Relaxed structures from a DFT study of interstitial Zn at the 30° Shockley partial in Si (Fd-3m)

They can include metastable forms and reference structures, such as a clean host or a free molecule. Learned potentials proposed many of the starting structures, and made any amorphous part.

The defect in the dipole's cell (Si576Zn, charge +2, net moment 0.9 μB), relaxed in r2SCAN:
577
Lattice="20.5541 -18.8822 0.9265 19.5229 18.8822 -0.7957 0 0 15.3992" pbc="T T T"
Si 11.992 9.029 -0.319
Si 27.567 9.825 -0.266
Si 16.498 5.888 -0.152
Si 25.38 6.672 -0.174
Si 25.361 9.022 -0.185
Si 14.232 9.808 -0.205
Si 14.259 12.176 -0.184
Si 16.549 3.532 -0.085
Si 23.224 3.53 -0.068
Si 23.17 5.884 -0.124
Si 18.723 6.666 -0.124
Si 18.706 9.023 -0.141
Si 20.929 9.805 -0.137
Si 20.94 12.162 -0.109
Si 16.502 12.948 -0.119
Si 23.158 12.949 -0.136
Si 23.195 15.306 -0.069
Si 21.016 2.74 -0.045
Si 16.564 15.307 -0.044
Si 18.804 16.104 -0.022
Si 12.378 -0.41 0.139
Si 18.913 -0.398 0.083
Si 14.55 0.39 0.068
Si 21.119 0.386 0.065
Si 12.422 -2.777 0.265
Si 25.755 -2.754 0.258
Si 28.087 -6.662 0.404
Si 10.288 -6.034 0.433
Si 10.283 -3.725 0.434
Si 30.323 -5.845 0.506
Si 30.328 -3.454 0.454
Si 8.048 -6.725 0.552
Si 5.878 -2.771 0.666
Si 32.596 -2.73 0.818
Si 5.954 -0.391 0.843
Si 3.789 0.411 0.936
Si 39.56 -0.411 1.065
Si 37.371 0.397 1.118
Si 4.066 2.765 1.161
Si 6.334 3.531 1.24
Si 32.806 -0.386 1.253
Si 6.378 5.896 1.319
Si 33.124 3.608 1.429
Si 33.135 5.949 1.479
Si 8.627 6.648 1.518
Si 28.698 6.719 1.613
Si 28.689 9.059 1.631
Si 10.876 9.839 1.579
Si 9.186 -0.623 1.713
Si 10.949 2.695 1.679
Si 30.914 2.874 1.667
Si 13.135 5.88 1.679
Si 26.503 5.897 1.739
Si 15.356 9.03 1.734
Si 24.252 9.8 1.748
Si 13.173 3.517 1.761
Si 26.545 3.544 1.796
Si 19.84 5.881 1.81
Si 15.366 6.667 1.757
Si 22.058 6.664 1.801
Si 22.037 9.017 1.785
Si 17.589 9.807 1.781
Si 24.254 12.149 1.772
Si 17.608 12.166 1.809
Si 19.837 12.951 1.824
Si 17.677 2.744 1.863
Si 24.346 2.744 1.856
Si 19.895 3.525 1.869
Si 19.89 15.308 1.898
Si 22.114 16.106 1.878
Si 15.595 -0.399 2.042
Si 22.268 -0.403 1.983
Si 28.825 -0.388 1.968
Si 11.245 0.37 2.036
Si 17.801 0.391 2.005
Si 24.474 0.391 1.953
Si 17.97 -16.116 2.095
Si 20.194 -15.319 2.076
Si 20.177 -3.536 2.114
Si 15.725 -2.753 2.128
Si 22.395 -2.756 2.122
Si 20.243 -12.961 2.152
Si 15.825 -12.157 2.204
Si 22.472 -12.178 2.168
Si 15.823 -9.807 2.23
Si 22.488 -9.818 2.198
Si 18.04 -9.026 2.193
Si 24.721 -9.041 2.245
Si 18.016 -6.672 2.18
Si 24.709 -6.679 2.224
Si 13.571 -5.904 2.242
Si 20.234 -5.891 2.171
Si 13.526 -3.551 2.191
Si 26.9 -3.53 2.224
Si 11.389 -9.063 2.348
Si 26.941 -5.894 2.303
Si 9.17 -2.882 2.325
Si 29.128 -2.715 2.311
Si 30.889 0.61 2.336
Si 29.201 -9.852 2.402
Si 11.375 -6.725 2.37
Si 31.45 -6.661 2.464
Si 6.942 -5.955 2.496
Si 6.961 -3.616 2.542
Si 33.698 -5.905 2.655
Si 33.748 -3.538 2.734
Si 7.256 0.368 2.693
Si 36.015 -2.777 2.812
Si 2.722 -0.407 2.855
Si 0.532 0.399 2.907
Si 36.283 -0.422 3.025
Si 34.12 0.403 3.127
Si 7.478 2.708 3.149
Si 34.202 2.776 3.314
Si 32.03 6.717 3.424
Si 9.748 3.434 3.535
Si 9.753 5.826 3.476
Si 29.791 6.024 3.545
Si 11.992 9.03 3.532
Si 29.781 3.714 3.56
Si 11.987 6.649 3.577
Si 14.23 9.814 3.646
Si 27.581 9.813 3.583
Si 14.316 2.737 3.727
Si 27.645 2.768 3.726
Si 16.493 5.884 3.698
Si 23.18 5.883 3.723
Si 18.719 6.664 3.727
Si 25.391 6.674 3.672
Si 18.705 9.022 3.708
Si 25.368 9.025 3.663
Si 20.929 9.806 3.713
Si 14.253 12.184 3.669
Si 20.945 12.164 3.739
Si 16.495 12.952 3.735
Si 23.167 12.951 3.712
Si 21.024 2.741 3.803
Si 16.542 3.526 3.767
Si 23.233 3.528 3.779
Si 16.552 15.312 3.814
Si 23.217 15.309 3.776
Si 18.79 16.105 3.834
Si 18.953 -0.396 3.921
Si 25.525 -0.403 3.923
Si 14.438 0.387 3.949
Si 21.158 0.388 3.904
Si 27.697 0.404 3.867
Si 21.28 -16.115 3.995
Si 16.889 -15.311 4.042
Si 23.52 -15.321 4.019
Si 19.056 -2.75 4.029
Si 12.225 -0.427 4.046
Si 16.92 -12.954 4.112
Si 23.578 -12.961 4.096
Si 19.14 -12.171 4.085
Si 19.147 -9.813 4.115
Si 21.371 -9.034 4.119
Si 21.351 -6.676 4.105
Si 16.904 -5.892 4.106
Si 23.577 -5.9 4.134
Si 16.847 -3.539 4.053
Si 23.523 -3.543 4.069
Si 12.415 -2.773 4.122
Si 25.744 -2.751 4.112
Si 25.82 -12.187 4.161
Si 12.51 -9.833 4.244
Si 25.844 -9.82 4.183
Si 14.715 -9.028 4.164
Si 14.693 -6.678 4.155
Si 28.085 -9.041 4.3
Si 28.092 -6.662 4.254
Si 10.245 -5.913 4.29
Si 10.224 -3.552 4.297
Si 30.345 -3.457 4.297
Si 8.045 -6.723 4.404
Si 30.33 -5.845 4.352
Si 5.919 -2.791 4.508
Si 6.134 -0.429 4.631
Si 32.629 -2.74 4.656
Si 3.926 0.393 4.741
Si 30.927 0.609 4.812
Si 39.493 -0.409 4.946
Si 32.989 -0.411 5.02
Si 37.297 0.399 5.012
Si 4.086 2.756 5.001
Si 6.348 3.521 5.074
Si 6.386 5.889 5.16
Si 33.135 3.62 5.258
Si 33.142 5.956 5.327
Si 30.935 2.874 5.392
Si 8.632 6.646 5.363
Si 10.875 9.84 5.43
Si 10.921 2.682 5.544
Si 13.126 5.87 5.532
Si 28.695 6.725 5.506
Si 28.688 9.062 5.502
Si 13.158 3.502 5.615
Si 26.536 3.55 5.649
Si 26.498 5.902 5.597
Si 15.359 6.661 5.607
Si 22.06 6.663 5.646
Si 15.354 9.025 5.581
Si 22.036 9.017 5.634
Si 17.588 9.803 5.629
Si 24.252 9.797 5.597
Si 24.25 12.146 5.626
Si 28.974 -0.368 5.73
Si 17.682 2.746 5.709
Si 24.34 2.744 5.715
Si 19.899 3.527 5.716
Si 19.843 5.882 5.657
Si 17.611 12.163 5.655
Si 19.84 12.95 5.67
Si 19.897 15.309 5.74
Si 22.123 16.107 5.718
Si 15.631 -0.399 5.847
Si 17.828 0.393 5.827
Si 24.441 0.391 5.841
Si 20.185 -15.318 5.932
Si 22.245 -0.404 5.859
Si 17.957 -16.116 5.955
Si 20.238 -12.96 6.004
Si 22.468 -12.174 6.02
Si 22.488 -9.814 6.048
Si 18.041 -9.024 6.045
Si 18.014 -6.671 6.034
Si 20.232 -5.892 6.024
Si 13.533 -3.554 6.04
Si 20.174 -3.537 5.967
Si 15.731 -2.753 5.97
Si 22.391 -2.756 5.975
Si 11.09 0.351 5.985
Si 15.83 -12.152 6.051
Si 15.825 -9.803 6.081
Si 24.722 -9.036 6.096
Si 24.714 -6.672 6.073
Si 13.576 -5.907 6.084
Si 26.949 -5.884 6.15
Si 26.915 -3.517 6.07
Si 29.152 -2.701 6.146
Si 11.389 -9.066 6.173
Si 11.379 -6.729 6.17
Si 29.202 -9.854 6.251
Si 31.446 -6.659 6.318
Si 9.144 -2.872 6.302
Si 6.936 -5.958 6.351
Si 6.944 -3.621 6.421
Si 33.692 -5.902 6.516
Si 33.735 -3.535 6.599
Si 2.778 -0.405 6.65
Si 7.092 0.397 6.645
Si 35.997 -2.769 6.672
Si 0.582 0.399 6.716
Si 36.167 -0.407 6.924
Si 9.142 -0.62 6.957
Si 33.967 0.423 7.027
Si 7.449 2.726 7.019
Si 34.165 2.784 7.166
Si 9.745 5.831 7.33
Si 32.031 6.722 7.273
Si 9.733 3.443 7.391
Si 29.841 3.565 7.385
Si 29.829 5.921 7.388
Si 11.983 6.649 7.428
Si 11.992 9.029 7.38
Si 27.567 9.825 7.433
Si 16.498 5.889 7.547
Si 25.38 6.673 7.525
Si 25.362 9.022 7.514
Si 14.232 9.808 7.495
Si 14.259 12.175 7.515
Si 14.33 2.737 7.574
Si 27.658 2.767 7.565
Si 16.549 3.532 7.614
Si 23.223 3.53 7.631
Si 23.171 5.884 7.575
Si 18.724 6.666 7.575
Si 18.706 9.023 7.558
Si 20.929 9.805 7.563
Si 20.939 12.163 7.59
Si 16.501 12.949 7.58
Si 23.158 12.949 7.563
Si 23.195 15.306 7.63
Si 25.625 -0.399 7.743
Si 27.831 0.421 7.656
Si 21.016 2.74 7.655
Si 16.562 15.309 7.655
Si 18.803 16.104 7.678
Si 21.291 -16.115 7.838
Si 12.378 -0.41 7.839
Si 18.915 -0.397 7.784
Si 14.55 0.39 7.767
Si 21.121 0.386 7.766
Si 16.866 -15.314 7.897
Si 23.53 -15.323 7.858
Si 23.583 -12.963 7.94
Si 19.135 -12.173 7.937
Si 16.84 -3.536 7.905
Si 23.53 -3.537 7.916
Si 19.049 -2.751 7.88
Si 16.913 -12.957 7.964
Si 25.825 -12.194 8.005
Si 19.148 -9.815 7.966
Si 25.846 -9.824 8.031
Si 14.709 -9.03 8.015
Si 21.372 -9.033 7.97
Si 14.683 -6.68 8.008
Si 21.355 -6.674 7.954
Si 16.894 -5.89 7.958
Si 23.582 -5.895 7.982
Si 12.422 -2.777 7.964
Si 25.756 -2.749 7.957
Si 12.495 -9.814 8.094
Si 28.084 -9.043 8.149
Si 28.088 -6.662 8.104
Si 10.289 -6.034 8.133
Si 10.283 -3.725 8.133
Si 30.33 -3.45 8.15
Si 30.323 -5.841 8.205
Si 8.048 -6.725 8.252
Si 5.878 -2.772 8.365
Si 32.601 -2.725 8.522
Si 5.953 -0.391 8.541
Si 3.787 0.411 8.635
Si 39.555 -0.41 8.762
Si 37.365 0.398 8.815
Si 4.066 2.765 8.861
Si 6.333 3.531 8.94
Si 32.834 -0.384 8.952
Si 6.378 5.896 9.018
Si 33.121 3.614 9.129
Si 33.138 5.952 9.178
Si 8.627 6.648 9.217
Si 30.912 2.886 9.346
Si 28.698 6.724 9.311
Si 28.688 9.061 9.331
Si 10.875 9.839 9.279
Si 9.185 -0.623 9.412
Si 10.949 2.695 9.378
Si 13.135 5.88 9.379
Si 26.503 5.901 9.439
Si 15.356 9.029 9.433
Si 24.252 9.8 9.448
Si 13.173 3.517 9.461
Si 26.542 3.548 9.49
Si 19.841 5.881 9.51
Si 15.366 6.667 9.457
Si 22.058 6.664 9.5
Si 22.037 9.017 9.485
Si 17.589 9.807 9.48
Si 24.254 12.149 9.471
Si 17.608 12.166 9.507
Si 19.837 12.951 9.523
Si 17.678 2.745 9.562
Si 24.346 2.745 9.556
Si 19.895 3.526 9.569
Si 19.89 15.309 9.597
Si 22.114 16.106 9.577
Si 15.595 -0.399 9.741
Si 22.273 -0.402 9.684
Si 28.832 -0.384 9.657
Si 11.245 0.37 9.736
Si 17.801 0.391 9.704
Si 24.479 0.392 9.651
Si 17.968 -16.116 9.794
Si 20.192 -15.319 9.775
Si 20.178 -3.535 9.814
Si 15.725 -2.753 9.828
Si 22.396 -2.755 9.821
Si 20.243 -12.961 9.851
Si 15.826 -12.154 9.904
Si 22.472 -12.178 9.867
Si 15.824 -9.805 9.93
Si 22.488 -9.818 9.897
Si 18.041 -9.025 9.893
Si 24.721 -9.041 9.944
Si 18.017 -6.671 9.88
Si 24.709 -6.678 9.923
Si 13.571 -5.904 9.942
Si 20.234 -5.89 9.871
Si 13.526 -3.551 9.891
Si 26.901 -3.53 9.922
Si 30.901 0.616 9.887
Si 11.389 -9.062 10.048
Si 26.941 -5.893 10.002
Si 9.17 -2.882 10.024
Si 29.126 -2.711 10.006
Si 29.201 -9.852 10.102
Si 11.375 -6.724 10.069
Si 31.45 -6.661 10.163
Si 6.942 -5.956 10.195
Si 6.961 -3.617 10.242
Si 33.7 -5.91 10.357
Si 33.747 -3.545 10.431
Si 7.255 0.368 10.392
Si 36.014 -2.778 10.511
Si 2.721 -0.407 10.553
Si 0.53 0.4 10.605
Si 36.291 -0.423 10.73
Si 34.128 0.387 10.809
Si 7.478 2.707 10.848
Si 34.204 2.766 11.003
Si 32.032 6.718 11.122
Si 9.748 3.434 11.235
Si 29.784 3.72 11.234
Si 9.752 5.825 11.176
Si 29.791 6.029 11.243
Si 11.992 9.029 11.231
Si 11.987 6.648 11.277
Si 14.23 9.811 11.347
Si 27.581 9.813 11.284
Si 14.316 2.737 11.427
Si 27.648 2.778 11.418
Si 16.493 5.884 11.398
Si 23.18 5.884 11.423
Si 18.719 6.664 11.426
Si 25.39 6.676 11.372
Si 18.705 9.022 11.408
Si 25.367 9.026 11.363
Si 20.929 9.806 11.412
Si 14.254 12.18 11.37
Si 20.945 12.164 11.438
Si 16.496 12.949 11.435
Si 23.167 12.951 11.411
Si 27.702 0.416 11.548
Si 21.024 2.742 11.503
Si 16.542 3.526 11.467
Si 23.232 3.529 11.479
Si 16.552 15.309 11.511
Si 23.217 15.309 11.476
Si 18.791 16.104 11.533
Si 18.953 -0.396 11.62
Si 25.531 -0.401 11.625
Si 14.438 0.387 11.648
Si 21.157 0.388 11.602
Si 21.279 -16.115 11.695
Si 16.887 -15.313 11.741
Si 23.52 -15.321 11.718
Si 19.056 -2.75 11.728
Si 12.225 -0.427 11.745
Si 16.921 -12.956 11.811
Si 23.578 -12.961 11.796
Si 19.141 -12.171 11.784
Si 19.148 -9.813 11.815
Si 21.372 -9.033 11.819
Si 21.351 -6.676 11.804
Si 16.904 -5.892 11.806
Si 23.578 -5.899 11.833
Si 16.848 -3.538 11.752
Si 23.524 -3.542 11.768
Si 12.415 -2.773 11.821
Si 25.746 -2.749 11.809
Si 25.82 -12.187 11.86
Si 12.51 -9.832 11.944
Si 25.844 -9.82 11.883
Si 14.715 -9.027 11.864
Si 14.693 -6.678 11.855
Si 28.085 -9.042 12
Si 28.092 -6.662 11.952
Si 10.245 -5.913 11.99
Si 10.224 -3.552 11.997
Si 30.342 -3.456 11.992
Si 8.045 -6.723 12.105
Si 30.33 -5.845 12.051
Si 5.919 -2.791 12.208
Si 6.134 -0.429 12.33
Si 32.628 -2.745 12.352
Si 3.925 0.393 12.44
Si 30.946 0.613 12.366
Si 39.5 -0.411 12.649
Si 32.998 -0.414 12.709
Si 37.308 0.398 12.708
Si 4.085 2.756 12.701
Si 6.347 3.521 12.773
Si 6.386 5.889 12.859
Si 33.145 3.614 12.952
Si 33.144 5.953 13.023
Si 30.941 2.874 13.066
Si 8.632 6.646 13.063
Si 10.875 9.84 13.129
Si 10.921 2.682 13.243
Si 13.125 5.869 13.232
Si 28.694 6.723 13.203
Si 28.689 9.061 13.204
Si 13.157 3.502 13.315
Si 26.537 3.55 13.345
Si 26.497 5.903 13.297
Si 15.359 6.66 13.307
Si 22.059 6.663 13.346
Si 15.355 9.023 13.282
Si 22.036 9.017 13.333
Si 17.588 9.802 13.329
Si 24.251 9.798 13.297
Si 24.25 12.147 13.326
Si 28.999 -0.37 13.42
Si 17.682 2.745 13.408
Si 24.341 2.745 13.415
Si 19.898 3.527 13.416
Si 19.843 5.882 13.357
Si 17.612 12.162 13.355
Si 19.841 12.949 13.37
Si 19.898 15.308 13.44
Si 22.124 16.107 13.418
Si 15.63 -0.399 13.546
Si 17.827 0.393 13.526
Si 24.438 0.391 13.537
Si 20.186 -15.318 13.632
Si 22.243 -0.404 13.558
Si 17.959 -16.117 13.652
Si 20.239 -12.959 13.704
Si 15.831 -12.154 13.749
Si 22.469 -12.173 13.72
Si 22.489 -9.813 13.748
Si 18.041 -9.025 13.744
Si 18.014 -6.672 13.734
Si 20.232 -5.892 13.723
Si 13.532 -3.554 13.739
Si 20.174 -3.537 13.666
Si 15.73 -2.754 13.669
Si 22.39 -2.757 13.674
Si 11.09 0.351 13.685
Si 15.825 -9.804 13.78
Si 24.723 -9.034 13.796
Si 24.716 -6.67 13.772
Si 13.576 -5.907 13.784
Si 26.951 -5.881 13.848
Si 26.915 -3.512 13.767
Si 29.157 -2.705 13.849
Si 11.389 -9.066 13.872
Si 11.379 -6.728 13.87
Si 29.202 -9.853 13.95
Si 31.446 -6.659 14.017
Si 9.144 -2.872 14.002
Si 6.936 -5.958 14.051
Si 6.943 -3.62 14.121
Si 33.692 -5.903 14.215
Si 33.736 -3.534 14.295
Si 7.092 0.397 14.345
Si 36.001 -2.774 14.371
Si 2.781 -0.405 14.351
Si 0.587 0.399 14.417
Si 36.188 -0.415 14.625
Si 9.142 -0.62 14.656
Si 33.983 0.413 14.72
Si 7.449 2.726 14.719
Si 34.167 2.778 14.864
Si 9.745 5.831 15.03
Si 32.036 6.722 14.97
Zn 30.905 0.703 15.052
Si 9.733 3.443 15.091
Si 29.845 3.557 15.085
Si 29.834 5.925 15.087
Si 11.983 6.649 15.128
Si 14.329 2.737 15.273
Si 27.655 2.763 15.263
Si 25.609 -0.407 15.44
Si 27.822 0.413 15.36
Si 21.292 -16.115 15.538
Si 16.87 -15.318 15.596
Si 23.531 -15.323 15.558
Si 23.584 -12.963 15.639
Si 19.135 -12.174 15.636
Si 16.839 -3.536 15.604
Si 23.528 -3.539 15.616
Si 19.049 -2.751 15.58
Si 16.912 -12.959 15.663
Si 25.826 -12.193 15.704
Si 19.147 -9.816 15.665
Si 25.846 -9.824 15.73
Si 14.71 -9.031 15.715
Si 21.372 -9.034 15.67
Si 14.683 -6.68 15.708
Si 21.355 -6.675 15.654
Si 16.894 -5.891 15.657
Si 23.581 -5.897 15.682
Si 12.496 -9.814 15.794
Si 28.084 -9.043 15.848
